Relaxed crystal structures

MgSiAs2 (I-42d), relaxed in r2SCAN:
{"group": "I-42d", "cell": {"a": 5.916, "c": 10.691}, "sites": [["Mg", "4a", 0, 0, 0], ["Si", "4b", 0, 0, 0.5], ["As", "8d", 0.2867, 0.25, 0.125]]}

YbMg2Bi2 (P-3m1), relaxed in r2SCAN:
{"group": "P-3m1", "cell": {"a": 4.743, "c": 7.62}, "sites": [["Yb", "1a", 0, 0, 0], ["Mg", "2d", "1/3", "2/3", 0.3698], ["Bi", "2d", "1/3", "2/3", 0.7608]]}

KMgBi (P4/nmm), relaxed in r2SCAN:
{"group": "P4/nmm", "origin": 2, "cell": {"a": 4.898, "c": 8.416}, "sites": [["K", "2c", 0.25, 0.25, 0.3492], ["Mg", "2a", 0.75, 0.25, 0], ["Bi", "2c", 0.25, 0.25, 0.7953]]}

MgAgSb (I-4c2), relaxed in r2SCAN:
{"group": "I-4c2", "cell": {"a": 9.221, "c": 12.653}, "sites": [["Mg", "16i", 0.0276, 0.2809, 0.1133], ["Ag", "4a", 0, 0, 0.25], ["Ag", "4b", 0, 0, 0], ["Ag", "8e", 0.2801, 0.2801, 0.25], ["Sb", "16i", 0.0267, 0.2661, 0.3832]]}

KMgSb (P4/nmm), relaxed in r2SCAN:
{"group": "P4/nmm", "origin": 2, "cell": {"a": 4.821, "c": 8.244}, "sites": [["K", "2c", 0.25, 0.25, 0.3521], ["Mg", "2a", 0.75, 0.25, 0], ["Sb", "2c", 0.25, 0.25, 0.8004]]}

Mg2SnS4 (Pnma), relaxed in r2SCAN:
{"group": "Pnma", "cell": {"a": 13.011, "b": 7.541, "c": 6.242}, "sites": [["Mg", "4a", 0, 0, 0], ["Mg", "4c", 0.2306, 0.25, 0.4987], ["Sn", "4c", 0.41, 0.25, 0.9247], ["S", "4c", 0.0752, 0.25, 0.7511], ["S", "4c", 0.4078, 0.25, 0.3036], ["S", "8d", 0.1683, 0.5041, 0.2428]]}

Li2MgSi (P-43m), relaxed in r2SCAN:
{"group": "P-43m", "cell": {"a": 6.348}, "sites": [["Li", "1a", 0, 0, 0], ["Li", "3d", 0.5, 0, 0], ["Li", "4e", 0.227, 0.227, 0.227], ["Mg", "1b", 0.5, 0.5, 0.5], ["Mg", "3c", 0, 0.5, 0.5], ["Si", "4e", 0.7526, 0.7526, 0.7526]]}

MgS (Fm-3m), relaxed in r2SCAN:
{"group": "Fm-3m", "cell": {"a": 5.204}, "sites": [["Mg", "4a", 0, 0, 0], ["S", "4b", 0.5, 0.5, 0.5]]}
